Relaxed structures: GaAs/Al0.8125Ga0.1875As0.125P0.875 on GaAs(001)

Each layer is strained to the substrate's lattice, and an alloy is one quasirandom cell.

Bulk Al0.8125Ga0.1875As0.125P0.875, strained in its (001) plane (13 Al, 2 As, 3 Ga and 14 P atoms), relaxed in r2SCAN+rVV10:
32
Lattice="7.9917 0 0 0 7.9917 0 0 0 10.6281" pbc="T T T"
Al 0.045 3.998 0.624
Ga 3.956 4.003 0.622
Al 0.003 -0.001 0.662
Al 3.992 7.984 0.653
P 2.004 4.002 1.986
As 5.991 3.999 1.981
P 2.006 7.984 1.981
P 5.986 7.984 1.976
Al 2.04 1.996 3.287
Al 5.949 1.953 3.326
Al 2.002 5.995 3.32
Ga 5.989 6.033 3.353
As 0.007 1.993 4.662
P 3.986 1.99 4.664
P 0.007 6.001 4.66
P 3.989 6.002 4.661
Ga 3.997 4 5.98
Al 7.989 4.039 6.013
Al 0.004 7.951 6.025
Al 3.991 7.988 5.993
P 2.005 4.004 7.32
P 5.986 4.003 7.322
P 2.006 7.984 7.319
P 5.985 7.985 7.323
Al 1.999 1.994 8.625
Al 5.992 2 8.635
Al 2.006 5.999 8.635
Al 5.986 5.992 8.646
P 3.989 1.991 9.949
P 0.007 6.001 9.95
P 3.989 6 9.949
P 0.006 1.992 9.95

A superlattice of the two layers (19 Al, 28 As, 29 Ga and 20 P atoms), relaxed in r2SCAN:
96
Lattice="7.9917 0 0 0 7.9917 0 0 0 32.895" pbc="T T T"
Ga 3.997 4.001 0.691
Ga 7.99 4.04 0.725
Ga 0.009 7.949 0.741
Ga 3.987 7.986 0.708
As 2.006 4.006 2.122
As 5.985 4.005 2.122
As 2.007 7.982 2.143
As 5.986 7.983 2.126
Ga 1.999 2.002 3.532
Ga 5.993 1.998 3.527
Ga 2.008 5.99 3.549
Ga 5.984 5.993 3.543
As 3.997 1.999 4.946
As 7.991 1.999 4.942
As 7.991 5.992 4.947
As 3.998 5.992 4.965
Ga 0 0.001 6.357
Ga 3.996 0.004 6.364
Ga -0.001 3.995 6.359
Ga 3.997 3.992 6.366
As 1.997 0.001 7.773
As 5.996 0.001 7.773
As 1.997 3.994 7.774
As 5.996 3.994 7.773
Ga 1.997 1.998 9.187
Ga 5.995 1.999 9.184
Ga 1.998 5.993 9.185
Ga 5.994 5.993 9.183
As 3.998 1.999 10.596
As 7.99 1.999 10.595
As 3.998 5.992 10.596
As 7.99 5.992 10.596
Ga 4 0.001 12.004
Ga 7.988 0.001 12.003
Ga 0 3.995 12.009
Ga 3.997 3.995 12.011
As 1.997 0.003 13.402
As 5.994 0.002 13.424
As 1.996 3.994 13.42
As 5.996 3.994 13.424
Ga 1.997 1.989 14.825
Ga 5.995 1.999 14.842
Ga 1.994 6.004 14.815
Ga 5.999 5.993 14.834
As 3.988 1.985 16.247
As 0.01 6.005 16.248
As 3.986 6.007 16.225
As 0.008 1.988 16.253
Al 0.049 3.999 17.639
Ga 3.951 4.008 17.622
Al 0.004 7.99 17.681
Al 3.992 7.979 17.669
P 2.007 4.004 18.997
As 5.987 4.002 18.985
P 2.007 7.982 18.996
P 5.985 7.983 18.989
Al 2.042 1.997 20.297
Al 5.947 1.956 20.332
Al 2.002 5.994 20.333
Ga 5.988 6.032 20.364
As 0.006 1.994 21.665
P 3.987 1.99 21.67
P 0.007 6.001 21.669
P 3.989 6.001 21.671
Ga 3.997 4 22.986
Al 7.989 4.038 23.016
Al 0.004 7.952 23.027
Al 3.991 7.988 22.998
P 2.003 4.003 24.321
P 5.987 4.003 24.324
P 2.005 7.984 24.32
P 5.986 7.985 24.324
Al 1.999 1.993 25.623
Al 5.992 2 25.634
Al 2.005 5.999 25.633
Al 5.986 5.992 25.643
P 0.006 1.992 26.945
P 3.989 1.991 26.943
P 0.007 6 26.946
P 3.988 6.001 26.942
Al 0.044 3.997 28.247
Ga 3.955 4.004 28.242
Al 0.003 0 28.28
Al 3.992 7.984 28.271
P 2.004 4.002 29.605
As 5.99 3.999 29.603
P 2.004 7.985 29.597
P 5.987 7.985 29.591
Al 5.945 1.95 30.939
Al 2.044 1.994 30.9
Al 2.002 5.998 30.933
Ga 5.991 6.037 30.969
As 0.008 1.991 32.266
P 3.985 1.988 32.273
P 0.008 6.003 32.267
P 3.988 6.003 32.268
